Relaxed structures: P-6m2 MoP(10-10) on R-3m HgIn(11-20)

8 cells of MoP(10-10) on 3 of HgIn(11-20), with [0001] along [1-100]; the film is strained by +0.4% and −0.1% in the plane and −0.1% along its normal. The learned potential PET-MAD placed the film on the substrate, for up to three pairs of terminations. DFT then relaxed up to 6 Å on each side of the interface, with the rest of the substrate held and the rest of the film rigid, and the same atoms of each slab alone.

The interface (21 Hg, 21 In, 40 Mo and 40 P atoms), relaxed in r2SCAN+rVV10:
122
Lattice="-2.7966 5.7083 0 -11.6517 -5.7083 0 0 0 38.4" pbc="T T F"
Hg -11.654 -5.699 6.653
Hg -9.635 0.009 6.653
Hg -4.819 0.009 6.653
In -10.635 -2.848 6.814
In -5.819 -2.848 6.814
In -3.8 2.861 6.814
Hg -13.044 -2.845 8.523
Hg -8.228 -2.845 8.523
Hg -6.208 2.863 8.523
In -12.038 0.009 8.561
In -7.222 0.009 8.561
In -2.406 0.009 8.561
Hg -11.651 -5.706 10.343
In -10.637 -2.854 10.349
Hg -9.631 0.002 10.343
Hg -4.815 0.002 10.343
In -8.617 2.854 10.349
In -3.801 2.854 10.349
Hg -8.234 -2.854 12.104
In -12.04 0 12.104
In -7.224 0 12.104
In -2.408 0 12.104
Hg -6.214 2.854 12.104
Hg -1.398 2.854 12.104
In -8.602 2.461 13.828
In -10.645 -3.059 13.888
Hg -9.72 -0.219 13.969
Hg -4.736 0.067 13.986
In -3.782 2.828 13.967
Hg -2.962 5.621 14.018
In -7.175 -0.967 15.353
In -12.226 -0.743 15.62
Hg -6.488 3.345 15.642
Hg -1.28 1.921 16.002
Hg -8.605 -3.563 16.079
Hg -9.327 0.122 17.106
In -3.852 3.009 17.148
Hg -6.109 0.811 17.304
In -3.143 -0.081 17.396
Hg -14.126 -0.162 17.731
In -6.056 -2.701 17.783
In -10.74 -2.405 17.809
P -10.843 -4.14 19.837
P -7.942 -2.71 19.751
P -12.236 -1.29 19.8
P -4.991 -1.268 19.78
P -9.331 0.15 19.786
P -2.118 0.15 19.81
P -6.418 1.578 19.794
P -3.512 2.975 19.79
Mo -10.077 -1.991 20.843
Mo -7.175 -0.577 20.81
Mo -11.472 0.857 20.815
Mo -8.57 2.283 20.825
Mo -1.353 2.288 20.83
Mo -5.662 3.705 20.825
Mo -2.763 5.125 20.821
Mo -4.268 0.853 20.854
P -6.478 -1.994 22.65
P -7.872 0.847 22.648
P -9.379 -3.432 22.66
P -10.787 -0.563 22.661
P -3.564 -0.579 22.668
P -0.651 0.853 22.658
P -4.964 2.284 22.667
P -2.049 3.708 22.659
Mo -11.54 -2.712 23.578
Mo -8.631 -1.286 23.582
Mo -12.945 0.139 23.583
Mo -5.718 0.141 23.583
Mo -10.021 1.572 23.582
Mo -2.81 1.565 23.585
Mo -7.123 2.991 23.581
Mo -4.199 4.424 23.582
P -10.844 -4.141 25.445
P -7.931 -2.714 25.445
P -12.242 -1.286 25.445
P -5.018 -1.286 25.445
P -9.329 0.141 25.445
P -2.105 0.141 25.445
P -6.416 1.568 25.445
P -3.503 2.995 25.445
Mo -10.088 -1.998 26.373
Mo -7.175 -0.571 26.373
Mo -11.486 0.856 26.373
Mo -4.262 0.856 26.373
Mo -8.573 2.283 26.373
Mo -1.349 2.283 26.373
Mo -5.66 3.71 26.373
Mo -2.747 5.137 26.373
P -9.391 -3.425 28.24
P -6.478 -1.998 28.24
P -10.789 -0.571 28.24
P -3.565 -0.571 28.24
P -7.876 0.857 28.24
P -0.652 0.857 28.24
P -4.963 2.284 28.24
P -2.05 3.711 28.24
Mo -11.548 -2.71 29.16
Mo -8.635 -1.283 29.16
Mo -12.946 0.144 29.16
Mo -5.722 0.144 29.16
Mo -10.034 1.571 29.16
Mo -2.809 1.571 29.16
Mo -7.121 2.998 29.16
Mo -4.208 4.425 29.16
P -10.851 -4.137 31.064
P -7.938 -2.71 31.064
P -12.249 -1.283 31.064
P -5.025 -1.283 31.064
P -9.336 0.144 31.064
P -2.112 0.144 31.064
P -6.423 1.571 31.064
P -3.51 2.998 31.064
Mo -10.093 -1.995 31.763
Mo -7.18 -0.568 31.763
Mo -11.492 0.859 31.763
Mo -4.267 0.859 31.763
Mo -8.579 2.286 31.763
Mo -1.355 2.286 31.763
Mo -5.666 3.713 31.763
Mo -2.753 5.14 31.763

The strained slab of P-6m2 MoP(10-10) alone (40 Mo and 40 P atoms), relaxed in r2SCAN+rVV10:
80
Lattice="-2.7966 5.7083 0 -11.6517 -5.7083 0 0 0 25.6" pbc="T T F"
P -10.833 -4.151 6.789
P -7.921 -2.724 6.789
P -12.232 -1.297 6.789
P -5.008 -1.297 6.789
P -9.319 0.13 6.789
P -2.095 0.13 6.789
P -6.406 1.557 6.789
P -3.493 2.984 6.789
Mo -10.076 -2.011 7.832
Mo -7.163 -0.584 7.832
Mo -11.474 0.843 7.832
Mo -4.25 0.843 7.832
Mo -8.561 2.27 7.832
Mo -1.337 2.27 7.832
Mo -5.648 3.698 7.832
Mo -2.736 5.124 7.832
P -9.377 -3.438 9.647
P -6.464 -2.011 9.647
P -10.775 -0.584 9.647
P -3.551 -0.584 9.647
P -7.862 0.843 9.647
P -0.638 0.843 9.647
P -4.949 2.27 9.647
P -2.037 3.697 9.647
Mo -11.533 -2.724 10.57
Mo -8.62 -1.297 10.57
Mo -12.931 0.13 10.57
Mo -5.707 0.13 10.57
Mo -10.018 1.557 10.57
Mo -2.794 1.557 10.57
Mo -7.105 2.984 10.57
Mo -4.192 4.411 10.57
P -10.833 -4.152 12.433
P -7.92 -2.724 12.433
P -12.231 -1.297 12.433
P -5.007 -1.297 12.433
P -9.318 0.13 12.433
P -2.094 0.13 12.433
P -6.405 1.557 12.433
P -3.492 2.984 12.433
Mo -10.077 -2.009 13.362
Mo -7.164 -0.582 13.362
Mo -11.475 0.845 13.362
Mo -4.251 0.845 13.362
Mo -8.562 2.272 13.362
Mo -1.338 2.272 13.362
Mo -5.649 3.699 13.362
Mo -2.737 5.126 13.362
P -9.38 -3.436 15.228
P -6.467 -2.009 15.228
P -10.778 -0.581 15.228
P -3.554 -0.581 15.228
P -7.865 0.846 15.228
P -0.641 0.846 15.228
P -4.952 2.273 15.228
P -2.039 3.7 15.228
Mo -11.537 -2.721 16.148
Mo -8.624 -1.294 16.148
Mo -12.935 0.133 16.148
Mo -5.711 0.133 16.148
Mo -10.023 1.56 16.148
Mo -2.798 1.56 16.148
Mo -7.11 2.987 16.148
Mo -4.197 4.414 16.148
P -10.84 -4.148 18.053
P -7.927 -2.721 18.053
P -12.238 -1.294 18.053
P -5.014 -1.294 18.053
P -9.325 0.133 18.053
P -2.101 0.133 18.053
P -6.412 1.56 18.053
P -3.499 2.987 18.053
Mo -10.082 -2.006 18.751
Mo -7.169 -0.579 18.751
Mo -11.481 0.848 18.751
Mo -4.256 0.848 18.751
Mo -8.568 2.275 18.751
Mo -1.344 2.275 18.751
Mo -5.655 3.702 18.751
Mo -2.742 5.129 18.751
